Relaxed structures from a DFT study of the Si vacancy at the Si core of the basal 90° Shockley partial in SiC (P63mc)

They can include metastable forms and reference structures, such as a clean host or a free molecule. Learned potentials proposed many of the starting structures, and made any amorphous part.

The defect in the dipole's cell (C448Si447), relaxed in r2SCAN:
895
Lattice="19.5304 -20.1947 -1.4829 17.7455 20.1947 1.5496 0 0 12.3107" pbc="T T T"
C 7.007 -2.98 -0.084
Si 5.328 -2.254 -0.101
C 19.098 -17.967 -0.027
Si 20.897 -17.345 -0.029
C 20.981 -15.45 -0.007
C 15.694 -15.406 -0.011
Si 17.464 -14.791 -0.006
Si 22.774 -14.828 -0.001
C 17.5 -12.901 0.014
C 22.813 -12.922 0.025
Si 15.732 -12.279 0.012
Si 21.04 -12.286 0.022
Si 26.387 -12.316 0.048
C 10.428 -10.422 0.018
C 15.734 -10.399 0.03
C 21.05 -10.391 0.04
Si 13.961 -9.781 0.03
Si 19.271 -9.759 0.04
C 8.646 -7.955 0.003
C 13.94 -7.902 0.049
Si 10.419 -7.359 0.035
C 31.79 -5.292 0.045
Si 6.931 -4.854 -0.033
C 33.69 -2.786 0.018
C 28.144 -2.59 0.047
Si 31.908 -2.114 0.024
C 26.396 -10.399 0.055
Si 24.617 -9.75 0.051
C 19.249 -7.863 0.059
C 24.612 -7.832 0.066
C 29.967 -7.823 0.06
Si 15.695 -7.259 0.058
Si 21.021 -7.23 0.065
Si 26.395 -7.18 0.07
C 10.41 -5.509 0.06
C 15.644 -5.375 0.083
C 20.969 -5.339 0.085
C 26.378 -5.258 0.084
Si 12.137 -4.82 0.083
Si 17.392 -4.727 0.087
Si 22.738 -4.693 0.092
Si 28.169 -4.579 0.058
C 12.083 -2.934 0.131
C 17.28 -2.835 0.11
C 22.629 -2.799 0.116
Si 15.484 -2.219 0.121
Si 20.802 -2.188 0.112
Si 26.234 -2.072 0.116
C 15.263 -0.334 0.149
C 20.599 -0.304 0.128
Si 18.786 0.323 0.122
Si 10.319 -2.409 0.157
C 25.938 -0.207 0.223
Si 13.433 0.278 0.196
Si 24.104 0.375 0.16
C 9.897 -0.575 0.454
C 8.307 -0.56 1.102
Si 7.887 -2.393 1.442
C 2.923 -0.318 1.418
Si 4.754 0.292 1.369
C 4.935 2.183 1.433
Si 6.776 2.766 1.44
Si 18.245 -17.328 1.515
C 23.655 -15.472 1.534
C 18.328 -15.436 1.53
Si 14.833 -14.772 1.531
Si 20.109 -14.81 1.535
Si 13.089 -12.277 1.546
Si 7.765 -7.352 1.536
C 7.777 -5.496 1.52
C 4.43 -2.876 1.45
Si 2.705 -2.213 1.456
Si 34.65 -2.176 1.543
C 34.864 -0.284 1.508
Si 36.671 0.337 1.511
C 31.606 2.342 1.507
Si 28.187 2.931 1.473
Si 33.369 2.911 1.521
C 6.819 4.675 1.496
C 28.193 4.809 1.504
Si 29.945 5.431 1.53
Si 10.427 10.439 1.549
C 15.794 12.315 1.538
C 21.097 12.284 1.536
Si 17.579 12.935 1.533
Si 22.869 12.886 1.535
Si 12.231 12.988 1.54
C 17.635 14.829 1.513
C 22.904 14.763 1.513
Si 14.076 15.504 1.519
Si 19.427 15.454 1.506
C 19.542 17.352 1.476
Si 17.796 17.999 1.481
C 14.856 -12.891 1.55
C 20.15 -12.911 1.557
C 25.487 -12.947 1.58
Si 18.382 -12.28 1.557
Si 23.71 -12.297 1.569
C 13.086 -10.409 1.563
C 18.387 -10.392 1.575
C 23.723 -10.392 1.585
Si 11.312 -9.81 1.56
Si 16.612 -9.765 1.574
Si 21.94 -9.755 1.584
Si 27.288 -9.751 1.598
C 11.3 -7.947 1.573
C 16.587 -7.875 1.594
C 21.926 -7.851 1.601
C 27.29 -7.824 1.606
Si 13.052 -7.299 1.589
Si 18.351 -7.242 1.601
Si 23.704 -7.212 1.608
Si 29.073 -7.177 1.599
C 13.018 -5.425 1.617
C 18.295 -5.355 1.622
C 23.664 -5.311 1.626
C 29.078 -5.244 1.597
Si 9.54 -4.919 1.601
Si 14.752 -4.752 1.626
Si 20.054 -4.714 1.627
Si 25.444 -4.648 1.631
Si 30.898 -4.642 1.587
C 19.94 -2.821 1.647
C 30.945 -2.713 1.574
Si 18.131 -2.202 1.65
Si 29.095 -2.101 1.629
Si 31.37 0.495 1.581
C 10.512 2.084 1.65
C 15.946 2.202 1.646
C 21.266 2.227 1.634
C 26.455 2.348 1.606
Si 12.307 2.768 1.647
Si 17.709 2.836 1.634
Si 23.004 2.873 1.628
C 12.239 4.672 1.604
C 17.619 4.726 1.606
C 22.928 4.758 1.597
Si 8.626 5.285 1.563
Si 14.023 5.331 1.602
Si 19.384 5.364 1.599
Si 24.67 5.428 1.583
C 8.635 7.218 1.558
C 13.992 7.24 1.579
C 19.34 7.258 1.578
C 24.644 7.297 1.568
C 29.952 7.306 1.553
Si 12.204 7.865 1.572
Si 17.559 7.881 1.576
Si 22.871 7.892 1.571
Si 28.182 7.913 1.552
C 12.204 9.78 1.556
C 17.548 9.773 1.558
C 22.856 9.765 1.558
Si 15.774 10.411 1.555
Si 21.088 10.396 1.554
Si 26.397 10.376 1.56
C 9.555 -3.088 1.666
C 14.653 -2.859 1.658
C 25.363 -2.743 1.66
Si 12.868 -2.261 1.68
Si 23.503 -2.161 1.658
C 17.933 -0.317 1.662
C 23.28 -0.28 1.691
Si 16.116 0.309 1.678
Si 21.457 0.337 1.665
C 12.581 -0.378 1.762
Si 26.775 0.505 1.768
Si 10.707 0.185 1.893
Si 29.149 0.401 2.578
Si 7.489 0.206 2.75
C 5.614 -0.361 2.88
Si 20.899 -17.344 3.049
Si 6.931 -4.854 3.045
C 7.006 -2.98 2.994
Si 5.327 -2.254 2.977
C 32.276 -0.255 3.036
Si 2.065 0.322 2.966
C 7.684 2.104 2.97
C 2.237 2.213 2.987
C 29.031 2.333 2.998
Si 4.053 2.825 2.981
Si 30.766 2.958 3.049
Si 5.929 5.331 3.037
C 20.283 14.808 3.049
Si 22.065 15.422 3.043
Si 16.767 15.47 3.049
C 16.878 17.369 3.025
C 19.103 -17.967 3.052
C 20.983 -15.45 3.071
C 15.69 -15.421 3.066
Si 17.463 -14.798 3.072
Si 22.775 -14.828 3.077
C 17.499 -12.905 3.092
C 22.813 -12.922 3.103
Si 15.736 -12.274 3.092
Si 21.04 -12.286 3.101
Si 26.387 -12.317 3.127
C 10.427 -10.421 3.093
C 15.735 -10.395 3.109
C 21.05 -10.391 3.119
C 26.396 -10.4 3.133
Si 13.961 -9.78 3.107
Si 19.271 -9.759 3.119
Si 24.615 -9.753 3.129
C 8.646 -7.954 3.08
C 13.94 -7.901 3.126
C 19.249 -7.863 3.137
C 24.608 -7.839 3.144
C 29.968 -7.829 3.139
Si 10.418 -7.359 3.112
Si 15.695 -7.259 3.136
Si 21.021 -7.231 3.143
Si 26.389 -7.19 3.148
C 10.41 -5.509 3.138
C 31.802 -5.31 3.117
C 33.723 -2.807 3.088
Si 31.958 -2.134 3.089
Si 34.048 0.357 3.052
C 34.208 2.248 3.057
Si 9.545 2.691 3.14
Si 25.599 2.948 3.146
C 9.528 4.625 3.12
C 14.939 4.71 3.146
C 20.282 4.735 3.14
C 25.557 4.814 3.112
C 30.811 4.825 3.074
Si 11.321 5.296 3.134
Si 16.713 5.353 3.14
Si 22.036 5.379 3.132
Si 27.314 5.435 3.062
C 11.31 7.22 3.113
C 16.672 7.253 3.118
C 21.997 7.265 3.112
C 27.301 7.305 3.083
Si 9.53 7.864 3.098
Si 14.884 7.874 3.115
Si 20.221 7.883 3.113
Si 25.526 7.904 3.1
C 9.535 9.787 3.088
C 14.879 9.775 3.096
C 20.206 9.767 3.096
C 25.513 9.767 3.099
Si 13.101 10.42 3.091
Si 18.436 10.405 3.093
Si 23.739 10.382 3.094
C 13.119 12.336 3.077
C 18.453 12.301 3.074
C 23.738 12.257 3.078
Si 20.23 12.919 3.071
Si 14.913 12.952 3.073
C 14.963 14.85 3.054
C 15.644 -5.375 3.161
C 20.968 -5.339 3.162
C 26.369 -5.277 3.163
Si 12.137 -4.82 3.16
Si 17.393 -4.727 3.165
Si 22.738 -4.694 3.169
Si 28.162 -4.621 3.15
C 12.083 -2.934 3.209
C 17.281 -2.835 3.187
C 22.629 -2.799 3.192
C 28.131 -2.693 3.16
Si 10.319 -2.409 3.234
Si 15.484 -2.219 3.199
Si 20.803 -2.189 3.187
Si 26.244 -2.097 3.213
C 15.263 -0.334 3.226
C 20.605 -0.305 3.198
Si 18.789 0.322 3.196
Si 24.129 0.371 3.233
C 13.25 2.17 3.198
C 18.617 2.214 3.175
C 23.892 2.254 3.168
Si 15.025 2.817 3.181
Si 20.37 2.849 3.167
C 25.986 -0.216 3.312
Si 13.433 0.278 3.274
C 9.897 -0.575 3.531
C 8.307 -0.56 4.18
C 29.656 -0.233 4.35
Si 4.753 0.292 4.448
C 4.429 -2.875 4.528
Si 7.887 -2.393 4.52
Si 2.704 -2.213 4.535
C 2.922 -0.318 4.498
Si 31.428 0.38 4.544
C 4.935 2.183 4.511
Si 6.776 2.766 4.519
C 17.997 19.894 4.532
Si 18.243 -17.331 4.592
C 23.655 -15.472 4.613
C 18.327 -15.439 4.609
Si 14.833 -14.774 4.606
Si 20.109 -14.811 4.613
C 14.857 -12.892 4.626
C 20.15 -12.912 4.635
Si 13.091 -12.271 4.624
Si 18.382 -12.281 4.635
Si 23.71 -12.297 4.648
C 13.087 -10.405 4.641
Si 11.311 -9.81 4.637
Si 7.764 -7.352 4.613
C 7.776 -5.496 4.598
C 31 -2.773 4.637
Si 34.662 -2.182 4.62
Si 29.214 -2.074 4.608
C 34.887 -0.288 4.594
Si 36.683 0.335 4.595
C 31.591 2.275 4.579
Si 33.362 2.885 4.597
Si 28.187 2.985 4.557
C 6.819 4.675 4.574
C 28.188 4.846 4.593
Si 8.626 5.285 4.641
Si 29.948 5.45 4.612
C 8.635 7.218 4.636
C 24.647 7.295 4.64
C 29.953 7.319 4.634
Si 12.204 7.864 4.65
Si 22.872 7.891 4.646
Si 28.18 7.914 4.627
C 12.205 9.779 4.633
C 17.548 9.772 4.635
C 22.856 9.764 4.635
Si 10.427 10.436 4.627
Si 15.774 10.41 4.632
Si 21.088 10.396 4.632
Si 26.397 10.377 4.637
C 15.794 12.314 4.614
C 21.096 12.283 4.613
Si 17.579 12.934 4.61
Si 22.869 12.886 4.612
Si 12.234 12.978 4.614
C 17.636 14.827 4.59
C 22.904 14.763 4.59
Si 14.089 15.491 4.594
Si 19.427 15.453 4.583
C 19.545 17.351 4.552
Si 17.8 17.998 4.557
C 25.487 -12.948 4.658
C 18.387 -10.393 4.653
C 23.722 -10.392 4.664
Si 16.612 -9.763 4.653
Si 21.94 -9.756 4.662
Si 27.288 -9.752 4.677
C 11.3 -7.947 4.651
C 16.587 -7.874 4.672
C 21.925 -7.852 4.68
C 27.291 -7.825 4.684
Si 13.052 -7.299 4.667
Si 18.351 -7.242 4.679
Si 23.703 -7.212 4.685
Si 29.077 -7.183 4.682
C 13.018 -5.425 4.695
C 18.296 -5.354 4.7
C 23.662 -5.313 4.704
C 29.092 -5.258 4.679
Si 9.54 -4.919 4.679
Si 14.752 -4.753 4.704
Si 20.055 -4.713 4.705
Si 25.441 -4.651 4.71
Si 30.921 -4.668 4.661
C 9.555 -3.088 4.744
C 14.653 -2.859 4.736
C 19.941 -2.82 4.724
C 25.352 -2.748 4.741
Si 18.132 -2.202 4.727
Si 23.498 -2.16 4.735
C 17.936 -0.316 4.738
Si 21.454 0.338 4.735
C 10.512 2.084 4.727
C 15.946 2.201 4.723
C 21.265 2.227 4.708
C 26.446 2.379 4.694
Si 12.307 2.768 4.725
Si 17.71 2.836 4.71
Si 23.004 2.872 4.701
C 12.239 4.672 4.682
C 17.619 4.725 4.683
C 22.929 4.756 4.67
Si 14.023 5.331 4.68
Si 19.384 5.364 4.676
Si 24.673 5.423 4.651
C 13.992 7.24 4.657
C 19.34 7.257 4.655
Si 17.559 7.88 4.654
Si 12.868 -2.261 4.757
C 12.581 -0.378 4.84
C 23.273 -0.279 4.759
Si 16.117 0.309 4.754
Si 26.674 0.539 4.932
Si 10.707 0.185 4.97
Si 7.489 0.206 5.828
Si 28.852 0.542 5.841
C 5.614 -0.361 5.959
Si 2.064 0.321 6.049
C 7.684 2.104 6.048
C 19.096 -17.969 6.131
Si 20.896 -17.346 6.128
C 20.98 -15.451 6.149
C 15.689 -15.422 6.142
Si 17.461 -14.8 6.15
Si 6.931 -4.854 6.123
C 7.006 -2.98 6.072
Si 5.327 -2.254 6.055
C 32.245 -0.265 6.096
Si 34.035 0.352 6.125
C 2.237 2.213 6.067
C 34.206 2.242 6.135
C 29.022 2.388 6.091
Si 4.052 2.825 6.059
Si 30.773 2.945 6.118
C 30.815 4.819 6.146
Si 5.928 5.33 6.115
Si 27.305 5.459 6.141
Si 20.23 12.919 6.148
C 14.967 14.843 6.134
C 20.282 14.808 6.127
Si 22.064 15.422 6.121
Si 16.77 15.467 6.127
C 16.887 17.364 6.103
Si 22.773 -14.828 6.155
C 17.498 -12.906 6.17
C 22.812 -12.923 6.181
Si 15.735 -12.274 6.169
Si 21.039 -12.287 6.179
Si 26.387 -12.317 6.205
C 10.427 -10.418 6.172
C 15.735 -10.395 6.187
C 21.05 -10.391 6.197
C 26.397 -10.399 6.212
Si 13.961 -9.779 6.185
Si 19.27 -9.759 6.196
Si 24.617 -9.75 6.207
C 8.645 -7.953 6.158
C 13.94 -7.9 6.204
C 19.249 -7.863 6.215
C 24.613 -7.833 6.221
C 29.97 -7.831 6.221
Si 10.418 -7.359 6.19
Si 15.695 -7.259 6.214
Si 21.021 -7.23 6.221
Si 26.395 -7.18 6.225
C 10.41 -5.509 6.216
C 15.644 -5.375 6.238
C 20.968 -5.338 6.24
C 26.38 -5.258 6.24
C 31.808 -5.32 6.202
Si 12.137 -4.82 6.238
Si 17.393 -4.727 6.243
Si 22.738 -4.692 6.247
Si 28.176 -4.582 6.208
C 33.73 -2.811 6.166
C 28.169 -2.61 6.182
Si 31.963 -2.152 6.16
C 23.877 2.258 6.247
Si 9.545 2.691 6.218
Si 20.368 2.849 6.243
Si 25.579 2.97 6.224
C 9.528 4.625 6.198
C 14.939 4.71 6.224
C 20.282 4.736 6.217
C 25.55 4.83 6.191
Si 11.322 5.296 6.212
Si 16.714 5.353 6.218
Si 22.037 5.379 6.207
C 11.311 7.22 6.191
C 16.672 7.252 6.196
C 21.998 7.266 6.189
C 27.296 7.321 6.162
Si 9.53 7.863 6.176
Si 14.885 7.874 6.193
Si 20.221 7.883 6.19
Si 25.522 7.909 6.176
C 9.535 9.786 6.167
C 14.88 9.774 6.174
C 20.206 9.767 6.174
C 25.51 9.771 6.176
Si 13.102 10.418 6.17
Si 18.436 10.405 6.171
Si 23.737 10.384 6.172
C 13.121 12.332 6.156
C 18.452 12.301 6.152
C 23.737 12.258 6.156
Si 14.914 12.947 6.151
C 12.083 -2.934 6.286
C 17.281 -2.834 6.265
C 22.628 -2.796 6.271
Si 10.319 -2.409 6.312
Si 15.485 -2.219 6.276
Si 20.802 -2.187 6.265
Si 26.231 -2.077 6.283
C 15.264 -0.334 6.303
C 20.605 -0.302 6.276
Si 18.789 0.323 6.273
Si 24.073 0.369 6.326
C 13.25 2.17 6.276
C 18.616 2.214 6.252
Si 15.025 2.817 6.258
C 25.862 -0.221 6.42
Si 13.433 0.278 6.351
C 9.897 -0.575 6.609
C 8.307 -0.56 7.258
C 29.628 -0.204 7.441
Si 4.752 0.292 7.527
C 4.429 -2.875 7.607
Si 7.887 -2.393 7.598
Si 2.704 -2.213 7.614
C 2.921 -0.318 7.579
Si 31.403 0.388 7.606
C 4.934 2.182 7.59
Si 6.776 2.766 7.596
Si 28.169 3.027 7.638
C 19.545 17.351 7.632
Si 17.8 17.997 7.638
C 17.996 19.893 7.62
Si 18.236 -17.332 7.671
C 23.654 -15.473 7.69
C 18.323 -15.44 7.687
Si 14.832 -14.774 7.682
Si 20.106 -14.812 7.691
C 14.856 -12.893 7.703
C 20.148 -12.913 7.713
C 25.486 -12.947 7.736
Si 13.09 -12.273 7.702
Si 18.38 -12.282 7.713
Si 23.71 -12.296 7.725
C 13.086 -10.407 7.72
C 18.387 -10.393 7.731
C 23.723 -10.39 7.741
Si 11.311 -9.809 7.716
Si 16.611 -9.765 7.731
Si 21.941 -9.755 7.74
C 11.3 -7.947 7.729
Si 7.764 -7.352 7.691
Si 13.052 -7.299 7.745
C 7.776 -5.496 7.676
Si 30.917 -4.658 7.736
C 30.991 -2.76 7.709
Si 34.652 -2.182 7.703
Si 29.205 -2.052 7.677
C 34.853 -0.287 7.682
Si 36.665 0.335 7.677
C 31.589 2.276 7.654
Si 33.359 2.884 7.673
C 6.819 4.675 7.652
C 22.926 4.761 7.749
C 28.181 4.873 7.672
Si 8.626 5.285 7.719
Si 24.666 5.435 7.729
Si 29.95 5.453 7.685
C 8.635 7.218 7.714
C 13.993 7.24 7.735
C 19.341 7.257 7.732
C 24.644 7.303 7.719
C 29.955 7.321 7.709
Si 12.205 7.864 7.728
Si 17.56 7.88 7.731
Si 22.87 7.894 7.725
Si 28.18 7.918 7.706
C 12.206 9.778 7.712
C 17.549 9.772 7.714
C 22.855 9.766 7.713
Si 10.428 10.435 7.707
Si 15.774 10.41 7.711
Si 21.087 10.397 7.71
Si 26.396 10.378 7.715
C 15.794 12.313 7.694
C 21.095 12.284 7.691
Si 17.579 12.934 7.689
Si 22.868 12.886 7.69
Si 12.237 12.973 7.697
C 17.636 14.827 7.67
C 22.903 14.763 7.668
Si 14.092 15.486 7.673
Si 19.427 15.453 7.662
Si 27.289 -9.749 7.754
C 16.587 -7.875 7.75
C 21.927 -7.85 7.757
C 27.292 -7.82 7.762
Si 18.351 -7.242 7.756
Si 23.705 -7.209 7.763
Si 29.075 -7.17 7.756
C 13.018 -5.425 7.773
C 18.295 -5.354 7.778
C 23.665 -5.308 7.781
C 29.087 -5.234 7.75
Si 9.54 -4.919 7.756
Si 14.752 -4.752 7.782
Si 20.054 -4.712 7.783
Si 25.445 -4.642 7.789
C 9.555 -3.089 7.822
C 14.653 -2.859 7.813
C 19.94 -2.819 7.802
C 25.357 -2.74 7.821
Si 12.868 -2.261 7.835
Si 18.131 -2.201 7.804
Si 23.495 -2.155 7.815
C 17.935 -0.315 7.815
Si 16.117 0.309 7.832
Si 21.44 0.339 7.825
C 10.512 2.084 7.805
C 15.946 2.202 7.801
C 21.257 2.229 7.788
C 26.432 2.401 7.766
Si 12.307 2.768 7.802
Si 17.71 2.836 7.788
Si 22.994 2.876 7.779
C 12.239 4.672 7.76
C 17.62 4.726 7.761
Si 14.023 5.331 7.757
Si 19.385 5.364 7.753
C 12.582 -0.378 7.917
C 23.246 -0.276 7.859
Si 10.707 0.185 8.048
Si 26.634 0.557 7.994
Si 7.49 0.206 8.905
Si 28.824 0.573 8.912
C 5.615 -0.361 9.036
C 7.007 -2.98 9.15
Si 5.328 -2.254 9.133
Si 2.059 0.321 9.127
C 7.684 2.104 9.125
C 2.234 2.212 9.145
C 29.011 2.412 9.15
Si 4.051 2.825 9.137
C 19.092 -17.968 9.208
Si 20.894 -17.346 9.205
C 20.98 -15.452 9.226
C 15.683 -15.423 9.22
Si 17.458 -14.8 9.229
Si 22.773 -14.828 9.232
C 17.496 -12.907 9.248
Si 15.731 -12.28 9.248
C 8.646 -7.954 9.236
Si 6.931 -4.854 9.2
C 33.71 -2.801 9.248
Si 31.937 -2.139 9.242
C 32.165 -0.254 9.2
Si 33.99 0.355 9.215
C 34.195 2.242 9.215
Si 30.767 2.951 9.189
C 30.813 4.821 9.22
Si 5.928 5.33 9.193
Si 27.302 5.464 9.225
C 27.297 7.324 9.244
C 9.535 9.787 9.245
Si 18.436 10.405 9.249
Si 23.736 10.385 9.25
C 13.121 12.333 9.239
C 18.452 12.302 9.231
C 23.736 12.258 9.233
Si 14.914 12.949 9.232
Si 20.23 12.92 9.227
C 14.966 14.846 9.217
C 20.282 14.809 9.205
Si 22.064 15.422 9.199
Si 16.768 15.469 9.207
C 16.881 17.367 9.184
C 22.812 -12.922 9.258
Si 21.039 -12.286 9.256
Si 26.387 -12.316 9.282
C 10.427 -10.42 9.251
C 15.733 -10.399 9.266
C 21.05 -10.391 9.274
C 26.397 -10.398 9.289
Si 13.961 -9.781 9.264
Si 19.271 -9.759 9.273
Si 24.617 -9.748 9.284
C 13.94 -7.901 9.282
C 19.249 -7.862 9.292
C 24.614 -7.83 9.299
C 29.967 -7.822 9.296
Si 10.418 -7.359 9.268
Si 15.695 -7.259 9.292
Si 21.021 -7.23 9.298
Si 26.397 -7.176 9.303
C 10.41 -5.509 9.293
C 15.644 -5.375 9.316
C 20.969 -5.338 9.318
C 26.382 -5.254 9.317
C 31.798 -5.303 9.283
Si 12.137 -4.82 9.316
Si 17.392 -4.727 9.321
Si 22.738 -4.692 9.325
Si 28.175 -4.565 9.287
C 17.281 -2.834 9.343
C 22.626 -2.797 9.349
C 28.166 -2.584 9.267
Si 20.8 -2.186 9.344
C 18.614 2.215 9.331
C 23.87 2.264 9.324
Si 9.546 2.691 9.296
Si 15.025 2.817 9.336
Si 20.367 2.85 9.324
Si 25.564 2.987 9.298
C 9.528 4.625 9.276
C 14.939 4.71 9.302
C 20.281 4.737 9.297
C 25.544 4.843 9.268
Si 11.322 5.296 9.29
Si 16.714 5.353 9.296
Si 22.036 5.381 9.287
C 11.311 7.22 9.269
C 16.672 7.252 9.274
C 21.998 7.267 9.268
Si 9.53 7.864 9.254
Si 14.885 7.874 9.271
Si 20.221 7.883 9.268
Si 25.521 7.91 9.257
C 14.88 9.775 9.253
C 20.206 9.768 9.252
C 25.51 9.771 9.255
Si 13.102 10.419 9.25
C 12.083 -2.934 9.364
Si 10.319 -2.409 9.389
Si 15.485 -2.219 9.354
Si 26.234 -2.062 9.362
C 15.264 -0.333 9.381
C 20.593 -0.303 9.36
Si 13.433 0.278 9.429
Si 18.784 0.323 9.354
Si 24.078 0.377 9.412
C 13.25 2.17 9.354
C 25.89 -0.195 9.517
C 9.897 -0.575 9.687
C 8.308 -0.56 10.335
Si 4.753 0.292 10.603
Si 18.237 -17.331 10.748
C 4.429 -2.876 10.684
Si 7.887 -2.393 10.675
Si 2.704 -2.213 10.69
C 2.923 -0.318 10.653
C 29.456 -0.061 10.667
Si 31.318 0.419 10.729
C 4.935 2.182 10.667
C 31.582 2.283 10.725
Si 6.776 2.766 10.674
Si 28.159 3.014 10.705
C 6.819 4.675 10.73
C 17.634 14.829 10.75
C 22.904 14.763 10.746
Si 19.426 15.454 10.74
C 19.541 17.352 10.711
Si 17.794 17.999 10.718
C 17.984 19.894 10.699
C 23.655 -15.472 10.767
C 18.324 -15.439 10.764
Si 14.817 -14.793 10.762
Si 20.107 -14.811 10.768
C 14.847 -12.905 10.781
C 20.149 -12.912 10.79
C 25.486 -12.947 10.813
Si 13.087 -12.277 10.78
Si 18.382 -12.28 10.789
Si 23.71 -12.296 10.802
C 13.086 -10.41 10.798
C 18.387 -10.392 10.808
C 23.723 -10.39 10.818
Si 11.311 -9.81 10.794
Si 16.611 -9.765 10.808
Si 21.94 -9.755 10.817
Si 27.289 -9.748 10.831
C 11.3 -7.947 10.807
C 16.587 -7.875 10.827
C 21.927 -7.85 10.834
C 27.292 -7.818 10.839
Si 7.765 -7.352 10.769
Si 13.052 -7.299 10.823
Si 18.351 -7.242 10.834
Si 23.705 -7.21 10.84
Si 29.073 -7.167 10.833
C 7.777 -5.496 10.754
C 29.081 -5.228 10.828
Si 9.54 -4.919 10.834
Si 30.898 -4.631 10.814
C 30.95 -2.711 10.793
Si 34.637 -2.175 10.783
Si 29.15 -1.99 10.801
C 34.825 -0.282 10.764
Si 36.653 0.337 10.756
C 26.411 2.433 10.836
Si 33.353 2.887 10.752
C 12.239 4.672 10.838
C 17.619 4.726 10.839
C 22.927 4.761 10.83
C 28.181 4.862 10.755
Si 8.626 5.285 10.796
Si 14.023 5.332 10.835
Si 19.384 5.364 10.832
Si 24.669 5.431 10.815
Si 29.945 5.445 10.763
C 8.635 7.218 10.792
C 13.992 7.24 10.812
C 19.341 7.258 10.811
C 24.645 7.3 10.801
C 29.954 7.315 10.787
Si 12.204 7.865 10.806
Si 17.559 7.881 10.809
Si 22.871 7.893 10.804
Si 28.18 7.916 10.788
C 12.204 9.78 10.79
C 17.548 9.773 10.792
C 22.855 9.766 10.791
Si 10.427 10.44 10.784
Si 15.774 10.411 10.789
Si 21.087 10.397 10.787
Si 26.396 10.377 10.793
C 15.794 12.315 10.774
C 21.096 12.284 10.769
Si 17.579 12.935 10.768
Si 22.869 12.886 10.768
Si 12.234 12.983 10.776
Si 14.084 15.495 10.752
C 13.018 -5.425 10.85
C 18.295 -5.354 10.855
C 23.665 -5.31 10.858
Si 14.752 -4.752 10.86
Si 20.055 -4.713 10.86
Si 25.444 -4.643 10.862
C 9.555 -3.089 10.899
C 14.653 -2.859 10.891
C 19.94 -2.82 10.881
C 25.355 -2.743 10.892
Si 12.868 -2.261 10.913
Si 18.131 -2.201 10.883
Si 23.495 -2.156 10.891
C 17.933 -0.316 10.896
C 23.246 -0.276 10.935
Si 16.116 0.309 10.911
Si 21.44 0.339 10.902
C 10.512 2.084 10.883
C 15.945 2.202 10.88
C 21.261 2.229 10.867
Si 12.307 2.768 10.88
Si 17.709 2.837 10.867
Si 22.998 2.878 10.861
C 12.581 -0.378 10.995
Si 10.707 0.185 11.125
Si 26.705 0.621 11.067
C 28.563 0.798 11.535
Si 7.49 0.206 11.983
C 5.615 -0.361 12.113
Si 2.063 0.322 12.199
C 7.684 2.104 12.203
C 2.235 2.213 12.22
C 28.973 2.183 12.166
Si 4.052 2.825 12.213
C 32.109 -0.225 12.309
Si 33.973 0.366 12.304
C 34.193 2.249 12.294
Si 30.735 2.887 12.258
C 30.785 4.778 12.297
Si 5.928 5.331 12.27
Si 27.308 5.451 12.308
C 11.31 7.22 12.346
C 21.998 7.266 12.347
C 27.298 7.315 12.324
Si 9.529 7.865 12.331
Si 14.884 7.875 12.348
Si 20.221 7.883 12.346
Si 25.523 7.907 12.337
C 9.534 9.788 12.322
C 14.879 9.776 12.331
C 20.206 9.768 12.33
C 25.512 9.769 12.333
Si 13.101 10.422 12.327
Si 18.436 10.405 12.327
Si 23.738 10.383 12.328
C 13.119 12.338 12.316
C 18.453 12.302 12.308
C 23.737 12.257 12.311
Si 20.23 12.919 12.304
Si 14.912 12.953 12.31
C 20.283 14.809 12.282
C 14.96 14.853 12.295
Si 22.065 15.422 12.276
Si 16.764 15.472 12.285
C 16.87 17.372 12.263
C 13.25 2.17 12.431
C 18.616 2.214 12.41
C 23.883 2.261 12.404
Si 9.546 2.691 12.373
Si 15.025 2.818 12.414
Si 20.369 2.85 12.402
Si 25.582 2.975 12.389
C 9.528 4.625 12.353
C 14.939 4.71 12.38
C 20.282 4.736 12.375
C 25.55 4.833 12.358
Si 11.321 5.296 12.367
Si 16.713 5.353 12.373
Si 22.036 5.38 12.367
C 16.672 7.253 12.351
C 17.993 19.894 13.766
